Relaxed structures: Pm-3m ThTe(111) on Fm-3m HfO2(111)

3 cells of ThTe(111) on 7 of HfO2(111), with [11-2] along [2-31]; the film is strained by −0.1% and −0.1% in the plane and +0.3% along its normal. The learned potential PET-MAD placed the film on the substrate, for up to three pairs of terminations. DFT then relaxed up to 6 Å on each side of the interface, with the rest of the substrate held and the rest of the film rigid, and the same atoms of each slab alone.

The interface (49 Hf, 98 O, 18 Te and 18 Th atoms), relaxed in r2SCAN+rVV10:
183
Lattice="-1.7812 9.2553 0 -7.1247 -6.1702 0 0 0 48" pbc="T T F"
O -7.123 -4.114 7.238
O -5.342 -1.029 7.238
O -1.779 -1.029 7.238
O -7.123 2.056 7.238
O -3.56 2.056 7.238
O -5.342 5.142 7.238
O -1.779 5.141 7.238
Hf -5.346 -3.091 8.036
Hf -7.128 -0.006 8.036
Hf -3.565 -0.006 8.036
Hf -5.346 3.079 8.036
Hf -1.784 3.079 8.036
Hf -3.565 6.164 8.036
Hf -1.784 9.249 8.036
O -7.124 -2.058 8.769
O -3.561 -2.058 8.769
O -5.343 1.027 8.769
O -1.78 1.027 8.769
O -7.124 4.112 8.769
O -3.561 4.112 8.769
O -1.78 7.197 8.769
O -5.343 -3.087 10.17
O -7.125 -0.002 10.17
O -3.562 -0.002 10.17
O -5.343 3.083 10.17
O -1.781 3.083 10.17
O -3.562 6.168 10.17
O -1.781 9.254 10.17
Hf -7.131 -2.059 10.912
Hf -3.568 -2.059 10.912
Hf -5.35 1.026 10.912
Hf -1.787 1.026 10.912
Hf -7.131 4.111 10.912
Hf -3.568 4.111 10.912
Hf -1.787 7.197 10.912
O -7.125 -4.115 11.64
O -5.344 -1.03 11.64
O -1.781 -1.03 11.64
O -7.125 2.055 11.64
O -3.563 2.055 11.64
O -5.344 5.14 11.64
O -1.782 5.14 11.64
O -7.125 -2.057 13.107
O -3.562 -2.057 13.107
O -5.343 1.028 13.107
O -1.781 1.028 13.107
O -7.125 4.114 13.107
O -3.562 4.114 13.107
O -1.781 7.199 13.107
Hf -7.125 -4.114 13.835
Hf -5.343 -1.028 13.835
Hf -1.781 -1.028 13.835
Hf -7.125 2.057 13.835
Hf -3.562 2.057 13.835
Hf -5.343 5.142 13.835
Hf -1.781 5.142 13.835
O -5.343 -3.085 14.562
O -7.125 0 14.562
O -3.562 0 14.562
O 0 0 14.562
O -5.343 3.085 14.562
O -1.781 3.085 14.562
O -3.562 6.17 14.562
O -7.125 -4.114 16.016
O -5.343 -1.028 16.016
O -1.781 -1.028 16.016
O -7.125 2.057 16.016
O -3.562 2.057 16.016
O -5.343 5.142 16.016
O -1.781 5.142 16.016
Hf -5.343 -3.085 16.743
Hf -7.125 0 16.743
Hf -3.562 0 16.743
Hf 0 0 16.743
Hf -5.343 3.085 16.743
Hf -1.781 3.085 16.743
Hf -3.562 6.17 16.743
O -7.125 -2.057 17.471
O -3.562 -2.057 17.471
O -5.343 1.028 17.471
O -1.781 1.028 17.471
O -7.125 4.114 17.471
O -3.562 4.114 17.471
O -1.781 7.199 17.471
O -5.343 -3.085 18.925
O -7.125 0 18.925
O -3.562 0 18.925
O 0 0 18.925
O -5.343 3.085 18.925
O -1.781 3.085 18.925
O -3.562 6.17 18.925
Hf -7.125 -2.057 19.652
Hf -3.562 -2.057 19.652
Hf -5.343 1.028 19.652
Hf -1.781 1.028 19.652
Hf -7.125 4.114 19.652
Hf -3.562 4.114 19.652
Hf -1.781 7.199 19.652
O -7.125 -4.114 20.379
O -5.343 -1.028 20.379
O -1.781 -1.028 20.379
O -7.125 2.057 20.379
O -3.562 2.057 20.379
O -5.343 5.142 20.379
O -1.781 5.142 20.379
O -3.529 -2.024 21.82
O -5.228 0.971 21.814
O -3.546 4.124 21.832
O -7.156 4.172 21.751
O -7.117 -2.075 21.911
O -1.899 7.22 21.872
O -1.768 0.946 21.951
Hf -7.077 2.064 22.475
Hf -5.369 5.067 22.532
Hf -7.114 -4.123 22.563
Hf -1.849 -1.087 22.58
Hf -3.607 2.113 22.587
Hf -1.734 5.17 22.601
Hf -5.408 -1.009 22.665
O -7.116 0.154 23.15
O -5.409 3.054 23.179
O -5.206 -3.11 23.32
O -1.834 3.089 23.273
O -8.622 3.146 23.411
O -3.697 6.088 23.416
O -3.626 -0.12 23.51
O -7.13 -3.975 24.675
O -1.651 5.173 24.683
O -5.828 -1.206 24.816
O -1.516 -1.019 24.764
O -3.62 2.09 24.792
O -5.513 4.871 25.012
O -7.104 2.108 25.372
Hf -1.833 3.168 25.417
Hf -7.068 -5.939 25.454
Hf -5.266 -3.09 25.457
Hf -3.317 0.023 25.527
Hf -3.628 6.095 25.478
Hf -7.179 0.041 25.818
Hf -5.184 2.957 25.93
O -3.527 -2.003 26.023
O -1.714 1.092 26.294
O -3.447 4.171 26.328
O -5.043 0.744 26.431
O -2.061 6.712 26.622
O -5.893 -4.659 26.69
O -7.664 -2.241 26.804
Th -6.944 -3.801 28.58
Th -1.643 5.595 28.601
Th -5.492 0.788 28.741
Te -4.325 -2.228 29.548
Te -8.093 2.374 29.555
Te -2.79 2.691 29.609
Th -5.567 4.004 30.74
Th -2.047 -0.184 30.846
Th -7.206 -1.282 31.055
Te -3.119 5.984 31.863
Te -6.75 -4.321 31.973
Te -4.974 0.896 31.991
Th -4.334 -2.251 33.021
Th -7.94 1.906 32.962
Th -2.602 2.904 33.003
Te -7.332 -1.199 34.169
Te -1.988 -0.171 34.169
Te -5.551 3.943 34.169
Th -6.738 -4.284 35.283
Th -4.957 0.858 35.283
Th -3.176 6 35.283
Te -4.363 -2.227 36.398
Te -7.926 1.887 36.398
Te -2.582 2.915 36.398
Th -7.338 -1.2 37.509
Th -1.994 -0.172 37.509
Th -5.556 3.942 37.509
Te -6.742 -4.284 38.522
Te -4.961 0.858 38.522
Te -3.18 6 38.522
Th -4.371 -2.228 39.659
Th -7.933 1.885 39.659
Th -2.59 2.913 39.659
Te -7.339 -1.197 40.783
Te -1.996 -0.168 40.783
Te -5.558 3.945 40.783

The strained slab of Pm-3m ThTe(111) alone (18 Te and 18 Th atoms), relaxed in r2SCAN+rVV10:
36
Lattice="-1.7812 9.2553 0 -7.1247 -6.1702 0 0 0 26.88" pbc="T T F"
Te -1.121 -0.719 6.724
Th -6.648 -4.685 8.205
Th -3.01 5.817 8.206
Th -7.417 1.462 8.457
Te -4.369 -2.489 8.892
Te -2.579 2.68 8.892
Th -1.965 -0.426 10.031
Th -7.392 -1.49 10.137
Th -5.572 3.765 10.137
Te -5.104 0.661 11.05
Te -6.83 -4.53 11.305
Te -3.249 5.806 11.305
Th -4.458 -2.406 12.227
Th -8.02 1.671 12.202
Th -2.7 2.669 12.227
Te -7.443 -1.408 13.414
Te -2.099 -0.38 13.414
Te -5.662 3.733 13.414
Th -6.849 -4.494 14.529
Th -5.068 0.648 14.529
Th -3.287 5.79 14.529
Te -4.475 -2.436 15.644
Te -8.037 1.678 15.644
Te -2.693 2.706 15.644
Th -7.449 -1.41 16.755
Th -2.105 -0.381 16.755
Th -5.667 3.732 16.755
Te -6.853 -4.493 17.767
Te -5.072 0.648 17.767
Te -3.291 5.79 17.767
Th -4.482 -2.438 18.904
Th -8.044 1.676 18.904
Th -2.701 2.704 18.904
Te -7.45 -1.406 20.029
Te -2.107 -0.378 20.029
Te -5.669 3.736 20.029

The interface (49 Hf, 98 O, 18 Te and 18 Th atoms), relaxed in r2SCAN+rVV10:
183
Lattice="-1.7812 9.2553 0 -7.1247 -6.1702 0 0 0 46.08" pbc="T T F"
O -7.123 -4.114 6.562
O -5.342 -1.029 6.562
O -1.779 -1.029 6.562
O -7.123 2.056 6.562
O -3.56 2.056 6.562
O -5.342 5.142 6.562
O -1.779 5.141 6.562
Hf -5.346 -3.091 7.361
Hf -7.128 -0.006 7.361
Hf -3.565 -0.006 7.361
Hf -5.346 3.079 7.361
Hf -1.784 3.079 7.361
Hf -3.565 6.164 7.361
Hf -1.784 9.249 7.361
O -7.124 -2.058 8.093
O -3.561 -2.058 8.093
O -5.343 1.027 8.093
O -1.78 1.027 8.093
O -7.124 4.112 8.093
O -3.561 4.112 8.093
O -1.78 7.197 8.093
O -5.343 -3.087 9.495
O -7.125 -0.002 9.495
O -3.562 -0.002 9.495
O -5.343 3.083 9.495
O -1.781 3.083 9.495
O -3.562 6.168 9.495
O -1.781 9.254 9.495
Hf -7.131 -2.059 10.237
Hf -3.568 -2.059 10.237
Hf -5.35 1.026 10.237
Hf -1.787 1.026 10.237
Hf -7.131 4.111 10.237
Hf -3.568 4.111 10.237
Hf -1.787 7.197 10.237
O -7.125 -4.115 10.965
O -5.344 -1.03 10.965
O -1.781 -1.03 10.965
O -7.125 2.055 10.965
O -3.563 2.055 10.965
O -5.344 5.14 10.965
O -1.782 5.14 10.965
O -7.125 -2.057 12.432
O -3.562 -2.057 12.432
O -5.343 1.028 12.432
O -1.781 1.028 12.432
O -7.125 4.114 12.432
O -3.562 4.114 12.432
O -1.781 7.199 12.432
Hf -7.125 -4.114 13.159
Hf -5.343 -1.028 13.159
Hf -1.781 -1.028 13.159
Hf -7.125 2.057 13.159
Hf -3.562 2.057 13.159
Hf -5.343 5.142 13.159
Hf -1.781 5.142 13.159
O -5.343 -3.085 13.886
O -7.125 0 13.886
O -3.562 0 13.886
O 0 0 13.886
O -5.343 3.085 13.886
O -1.781 3.085 13.886
O -3.562 6.17 13.886
O -7.125 -4.114 15.341
O -5.343 -1.028 15.341
O -1.781 -1.028 15.341
O -7.125 2.057 15.341
O -3.562 2.057 15.341
O -5.343 5.142 15.341
O -1.781 5.142 15.341
Hf -5.343 -3.085 16.068
Hf -7.125 0 16.068
Hf -3.562 0 16.068
Hf 0 0 16.068
Hf -5.343 3.085 16.068
Hf -1.781 3.085 16.068
Hf -3.562 6.17 16.068
O -7.125 -2.057 16.795
O -3.562 -2.057 16.795
O -5.343 1.028 16.795
O -1.781 1.028 16.795
O -7.125 4.114 16.795
O -3.562 4.114 16.795
O -1.781 7.199 16.795
O -5.343 -3.085 18.25
O -7.125 0 18.25
O -3.562 0 18.25
O 0 0 18.25
O -5.343 3.085 18.25
O -1.781 3.085 18.25
O -3.562 6.17 18.25
Hf -7.125 -2.057 18.977
Hf -3.562 -2.057 18.977
Hf -5.343 1.028 18.977
Hf -1.781 1.028 18.977
Hf -7.125 4.114 18.977
Hf -3.562 4.114 18.977
Hf -1.781 7.199 18.977
O -7.125 -4.114 19.704
O -5.343 -1.028 19.704
O -1.781 -1.028 19.704
O -7.125 2.057 19.704
O -3.562 2.057 19.704
O -5.343 5.142 19.704
O -1.781 5.142 19.704
O -1.78 7.2 21.075
O -3.519 -2.056 21.247
O -7.147 -2.021 21.248
O -5.399 0.947 21.166
O -1.684 1.024 21.163
O -7.143 4.075 21.248
O -3.607 4.2 21.163
Hf -3.562 2.056 21.812
Hf -7.186 -4.021 21.864
Hf -5.229 -1.02 21.862
Hf -5.393 5.041 21.863
Hf -1.709 -0.981 21.976
Hf -7.124 1.97 21.979
Hf -1.857 5.177 21.979
O -5.341 -3.086 22.585
O -3.496 0.153 22.664
O -5.242 2.952 22.668
O -1.948 3.066 22.662
O -7.429 0.06 22.814
O -8.812 2.801 22.811
O -3.359 6.4 22.809
O -7.311 -4.286 23.88
O -5.407 -0.78 23.878
O -5.09 5.068 23.882
O -1.864 -0.706 24.382
O -6.802 1.964 24.376
O -2.029 4.908 24.387
Hf -5.347 -3.083 24.6
Hf -7.256 -0.098 24.925
O -3.565 2.059 24.908
Hf -8.762 3.025 24.927
Hf -5.296 3.349 24.944
Hf -3.582 6.338 24.918
Hf -3.829 -0.088 24.959
Hf -1.575 2.902 24.96
O -7.103 4.32 25.248
O -6.958 -2.178 25.258
O -3.755 -2.141 25.253
O -1.78 7.201 25.527
O -5.595 0.132 26.197
O -0.882 1.263 26.198
O -4.226 4.79 26.213
Te -2.789 -1.022 27.739
Te -6.629 2.921 27.737
Te -1.287 4.27 27.741
Th -5.829 -0.039 28.532
Th -0.618 1.142 28.539
Th -4.258 5.059 28.495
Te -5.339 -3.085 29.845
Te -3.567 2.064 29.848
Te -1.792 7.195 29.891
Th -2.971 -1.013 30.923
Th -6.554 3.072 30.923
Th -1.183 4.119 30.925
Te -5.943 -0.001 32.012
Te -0.6 1.039 32.013
Te -4.171 5.142 32.015
Th -5.353 -3.081 33.135
Th -3.571 2.06 33.135
Th -1.79 7.202 33.135
Te -2.978 -1.025 34.25
Te -6.54 3.089 34.25
Te -1.196 4.117 34.25
Th -5.95 0.002 35.392
Th -0.607 1.03 35.392
Th -4.169 5.144 35.392
Te -5.354 -3.08 36.391
Te -3.573 2.062 36.391
Te -1.792 7.203 36.391
Th -2.979 -1.022 37.531
Th -6.541 3.091 37.531
Th -1.198 4.12 37.531
Te -5.945 -0.001 38.863
Te -0.602 1.027 38.863
Te -4.164 5.141 38.863
Th -5.353 -3.086 39.465
Th -3.572 2.056 39.465
Th -1.791 7.198 39.465

The strained slab of Pm-3m ThTe(111) alone (18 Te and 18 Th atoms), relaxed in r2SCAN+rVV10:
36
Lattice="-1.7812 9.2553 0 -7.1247 -6.1702 0 0 0 25.6" pbc="T T F"
Te -2.984 -1.028 6.888
Te -6.547 3.084 6.889
Te -1.2 4.112 6.888
Th -5.949 -0.002 7.989
Th -0.606 1.026 7.99
Th -4.166 5.141 7.988
Te -5.355 -3.087 9.136
Te -3.577 2.057 9.136
Te -1.797 7.196 9.136
Th -2.985 -1.031 10.141
Th -6.547 3.084 10.142
Th -1.205 4.112 10.141
Te -5.953 -0.002 11.268
Te -0.609 1.026 11.268
Te -4.172 5.14 11.266
Th -5.359 -3.087 12.382
Th -3.578 2.054 12.382
Th -1.797 7.196 12.382
Te -2.984 -1.031 13.497
Te -6.546 3.083 13.497
Te -1.203 4.111 13.497
Th -5.956 -0.004 14.639
Th -0.613 1.024 14.639
Th -4.175 5.138 14.639
Te -5.36 -3.086 15.639
Te -3.579 2.056 15.639
Te -1.798 7.197 15.639
Th -2.986 -1.028 16.779
Th -6.548 3.085 16.779
Th -1.204 4.114 16.779
Te -5.952 -0.007 18.111
Te -0.608 1.021 18.111
Te -4.171 5.135 18.111
Th -5.359 -3.091 18.713
Th -3.578 2.05 18.713
Th -1.797 7.192 18.713
